Relaxed surfaces of InY2Ca4O4 (I4/mmm)

Miller indices refer to the conventional cell with roughly a = 3.4 Å, c = 32.3 Å. A slab's termination, or an adsorbate's site, needn't be the most stable one. Unless it was free, the lattice is the bulk crystal's, which may come from another functional.

A (001) slab with Ca4O4 beyond the crystal's formula (12 Ca, 2 In, 12 O and 4 Y atoms), relaxed in r2SCAN:
30
Lattice="3.4578 0 0 0 3.4578 0 0 0 55.0835" pbc="T T F"
Ca 0 0 7.664
O 1.729 1.729 7.743
O 0 0 10.049
Ca 1.729 1.729 10.02
Ca 0 0 12.393
O 1.729 1.729 12.438
O 0 0 14.845
Ca 1.729 1.729 14.753
Y 0 0 17.247
In 1.729 1.729 19.388
Y 0 0 21.532
O 0 0 23.952
Ca 1.729 1.729 24.01
Ca 0 0 26.354
O 1.729 1.729 26.358
O 0 0 28.725
Ca 1.729 1.729 28.729
Ca 0 0 31.074
O 1.729 1.729 31.131
Y 1.729 1.729 33.552
In 0 0 35.696
Y 1.729 1.729 37.837
O 1.729 1.729 40.239
Ca 0 0 40.33
O 0 0 42.646
Ca 1.729 1.729 42.691
O 1.729 1.729 45.034
Ca 0 0 45.064
O 0 0 47.341
Ca 1.729 1.729 47.419

A (001) slab (8 Ca, 2 In, 8 O and 4 Y atoms), relaxed in r2SCAN:
22
Lattice="3.4578 0 0 0 3.4578 0 0 0 45.5382" pbc="T T F"
Ca 0 0 7.631
O 1.729 1.729 7.75
Ca 1.729 1.729 9.993
O 0 0 10.099
Y 0 0 12.484
In 1.729 1.729 14.619
Y 0 0 16.76
O 0 0 19.182
Ca 1.729 1.729 19.238
Ca 0 0 21.582
O 1.729 1.729 21.587
O 0 0 23.952
Ca 1.729 1.729 23.957
Ca 0 0 26.3
O 1.729 1.729 26.357
Y 1.729 1.729 28.778
In 0 0 30.919
Y 1.729 1.729 33.054
O 1.729 1.729 35.439
Ca 0 0 35.546
O 0 0 37.788
Ca 1.729 1.729 37.907

A (001) slab with Ca2O2 beyond the crystal's formula (10 Ca, 2 In, 10 O and 4 Y atoms), relaxed in r2SCAN:
26
Lattice="3.4578 0 0 0 3.4578 0 0 0 50.2796" pbc="T T F"
Ca 0 0 7.628
O 1.729 1.729 7.732
O 0 0 10.027
Ca 1.729 1.729 9.994
Ca 0 0 12.348
O 1.729 1.729 12.464
Y 1.729 1.729 14.85
In 0 0 16.99
Y 1.729 1.729 19.131
Ca 0 0 21.609
O 1.729 1.729 21.552
O 0 0 23.957
Ca 1.729 1.729 23.952
Ca 0 0 26.327
O 1.729 1.729 26.323
O 0 0 28.728
Ca 1.729 1.729 28.671
Y 0 0 31.148
In 1.729 1.729 33.29
Y 0 0 35.429
O 0 0 37.816
Ca 1.729 1.729 37.932
Ca 0 0 40.286
O 1.729 1.729 40.253
O 0 0 42.548
Ca 1.729 1.729 42.652

A (001) slab with Ca2InY2O2 beyond the crystal's formula (10 Ca, 3 In, 10 O and 6 Y atoms), relaxed in r2SCAN:
29
Lattice="3.4578 0 0 0 3.4578 0 0 0 57.144" pbc="T T F"
Ca 1.729 1.729 7.688
O 0 0 8.087
Y 0 0 10.297
In 1.729 1.729 12.388
Y 0 0 14.475
O 0 0 16.867
Ca 1.729 1.729 16.955
Ca 0 0 19.293
O 1.729 1.729 19.293
O 0 0 21.66
Ca 1.729 1.729 21.665
Ca 0 0 24.002
O 1.729 1.729 24.084
Y 1.729 1.729 26.473
In 0 0 28.571
Y 1.729 1.729 30.67
Ca 0 0 33.141
O 1.729 1.729 33.059
O 0 0 35.483
Ca 1.729 1.729 35.478
Ca 0 0 37.85
O 1.729 1.729 37.85
Ca 1.729 1.729 40.189
O 0 0 40.276
Y 0 0 42.668
In 1.729 1.729 44.755
Y 0 0 46.846
O 0 0 49.057
Ca 1.729 1.729 49.456

A (001) slab with Ca2InY2O2 beyond the crystal's formula (10 Ca, 3 In, 10 O and 6 Y atoms), relaxed in r2SCAN:
29
Lattice="3.4578 0 0 0 3.4578 0 0 0 57.144" pbc="T T F"
Ca 1.729 1.729 7.529
O 0 0 7.895
Y 0 0 10.133
In 1.729 1.729 12.269
Y 0 0 14.402
O 0 0 16.821
Ca 1.729 1.729 16.882
Ca 0 0 19.229
O 1.729 1.729 19.229
O 0 0 21.595
Ca 1.729 1.729 21.605
Ca 0 0 23.947
O 1.729 1.729 24.001
Y 1.729 1.729 26.427
In 0 0 28.572
Y 1.729 1.729 30.717
O 1.729 1.729 33.142
Ca 0 0 33.196
O 0 0 35.548
Ca 1.729 1.729 35.538
Ca 0 0 37.914
O 1.729 1.729 37.914
O 0 0 40.322
Ca 1.729 1.729 40.261
Y 0 0 42.741
In 1.729 1.729 44.874
Y 0 0 47.01
O 0 0 49.248
Ca 1.729 1.729 49.614

A (001) slab with Ca4In2Y4O2 beyond the crystal's formula (20 Ca, 6 In, 18 O and 12 Y atoms), relaxed in r2SCAN:
56
Lattice="3.4578 0 0 0 6.9156 0 0 0 57.144" pbc="T T F"
Ca 0 3.589 7.373
Ca 0 6.785 7.373
O 1.729 5.187 7.608
Y 1.729 5.187 9.974
Y 1.729 1.729 10.22
In 0 3.555 12.239
In 0 6.819 12.239
Y 1.729 1.729 14.338
Y 1.729 5.187 14.447
O 1.729 5.187 16.806
Ca 0 0.033 16.887
O 1.729 1.729 16.867
Ca 0 3.425 16.887
Ca 1.729 1.729 19.241
O 0 3.461 19.239
Ca 1.729 5.187 19.226
O 0 6.912 19.239
O 1.729 1.729 21.608
Ca 0 3.46 21.609
O 1.729 5.187 21.601
Ca 0 6.914 21.609
Ca 1.729 1.729 23.953
O 0 3.459 24.009
Ca 1.729 5.187 23.952
O 0 6.914 24.009
Y 0 0 26.432
Y 0 3.458 26.432
In 1.729 1.729 28.571
In 1.729 5.187 28.571
Y 0 0 30.711
Y 0 3.458 30.711
O 0 0.001 33.133
O 0 3.456 33.133
Ca 1.729 1.729 33.19
Ca 1.729 5.187 33.19
Ca 0 0.002 35.534
O 1.729 1.729 35.542
Ca 0 3.456 35.534
O 1.729 5.187 35.535
O 0 0.003 37.903
Ca 1.729 1.729 37.917
O 0 3.455 37.903
Ca 1.729 5.187 37.901
O 1.729 1.729 40.337
Ca 0 3.491 40.255
O 1.729 5.187 40.275
Ca 0 6.883 40.255
Y 1.729 1.729 42.696
Y 1.729 5.187 42.805
In 0 0.097 44.903
In 0 3.361 44.903
Y 1.729 5.187 46.922
Y 1.729 1.729 47.168
O 1.729 1.729 49.534
Ca 0 0.131 49.769
Ca 0 3.327 49.769

A (001) slab with Ca8In2Y4O2 beyond the crystal's formula (24 Ca, 6 In, 18 O and 12 Y atoms), relaxed in r2SCAN:
60
Lattice="3.4578 0 0 0 6.9156 0 0 0 61.8402" pbc="T T F"
Ca 1.729 1.881 6.604
Ca 1.729 5.034 6.604
O 0 3.458 6.88
Ca 0 3.458 9.396
Ca 0 0 9.563
Y 1.729 1.74 12.438
Y 1.729 5.176 12.438
In 0 0 14.564
In 0 3.458 14.572
Y 1.729 1.726 16.738
Y 1.729 5.19 16.738
Ca 0 0 19.234
O 1.729 1.729 19.18
Ca 0 3.458 19.233
O 1.729 5.186 19.18
O 0 0 21.586
Ca 1.729 1.729 21.575
O 0 3.458 21.585
Ca 1.729 5.186 21.575
Ca 0 0 23.951
O 1.729 1.729 23.951
Ca 0 3.458 23.952
O 1.729 5.187 23.951
Ca 1.729 1.731 26.296
Ca 1.729 5.185 26.296
O 0 0 26.357
O 0 3.458 26.354
Y 0 0 28.775
Y 0 3.458 28.78
In 1.729 1.725 30.918
In 1.729 5.191 30.918
Y 0 0 33.061
Y 0 3.458 33.056
O 0 0 35.479
Ca 1.729 1.731 35.541
O 0 3.458 35.482
Ca 1.729 5.185 35.541
Ca 0 0 37.885
O 1.729 1.729 37.886
Ca 0 3.458 37.884
O 1.729 5.187 37.886
O 0 0 40.25
Ca 1.729 1.729 40.262
O 0 3.458 40.251
Ca 1.729 5.186 40.262
Ca 0 0 42.603
Ca 0 3.458 42.603
O 1.729 1.729 42.656
O 1.729 5.186 42.656
Y 1.729 1.726 45.098
Y 1.729 5.189 45.098
In 0 0 47.273
In 0 3.458 47.264
Y 1.729 1.739 49.398
Y 1.729 5.176 49.398
Ca 0 0 52.273
Ca 0 3.458 52.439
O 0 3.458 54.955
Ca 1.729 1.881 55.232
Ca 1.729 5.034 55.232

A (001) slab with Ca8O6 beyond the crystal's formula (24 Ca, 4 In, 22 O and 8 Y atoms), relaxed in r2SCAN:
58
Lattice="3.4578 0 0 0 6.9156 0 0 0 55.0835" pbc="T T F"
Ca 1.729 1.606 7.622
Ca 1.729 5.31 7.622
O 0 0 7.74
O 1.729 1.719 10.031
O 1.729 5.197 10.031
Ca 0 0 10.066
Ca 0 3.458 10.068
O 0 0 12.435
Ca 1.729 1.725 12.427
O 0 3.458 12.416
Ca 1.729 5.191 12.427
Ca 0 0 14.781
O 1.729 1.731 14.822
Ca 0 3.458 14.774
O 1.729 5.185 14.822
Y 1.729 1.729 17.255
Y 1.729 5.186 17.255
In 0 0 19.394
In 0 3.458 19.395
Y 1.729 1.729 21.534
Y 1.729 5.187 21.534
Ca 0 0 24.013
O 1.729 1.729 23.955
Ca 0 3.458 24.013
O 1.729 5.187 23.955
O 0 0 26.36
Ca 1.729 1.729 26.355
O 0 3.458 26.36
Ca 1.729 5.187 26.355
Ca 0 0 28.729
O 1.729 1.729 28.724
Ca 0 3.458 28.729
O 1.729 5.187 28.724
O 0 0 31.129
Ca 1.729 1.729 31.071
O 0 3.458 31.129
Ca 1.729 5.187 31.071
Y 0 0 33.549
Y 0 3.458 33.549
In 1.729 1.729 35.688
In 1.729 5.186 35.69
Y 0 0 37.828
Y 0 3.457 37.828
O 0 0.002 40.261
Ca 1.729 1.729 40.309
O 0 3.455 40.261
Ca 1.729 5.187 40.303
O 1.729 5.187 42.649
O 1.729 1.729 42.668
Ca 0 3.462 42.657
Ca 0 6.911 42.656
Ca 1.729 1.729 45.016
Ca 1.729 5.187 45.018
O 0 3.468 45.053
O 0 6.905 45.053
O 1.729 5.187 47.343
Ca 0 3.58 47.462
Ca 0 6.793 47.462
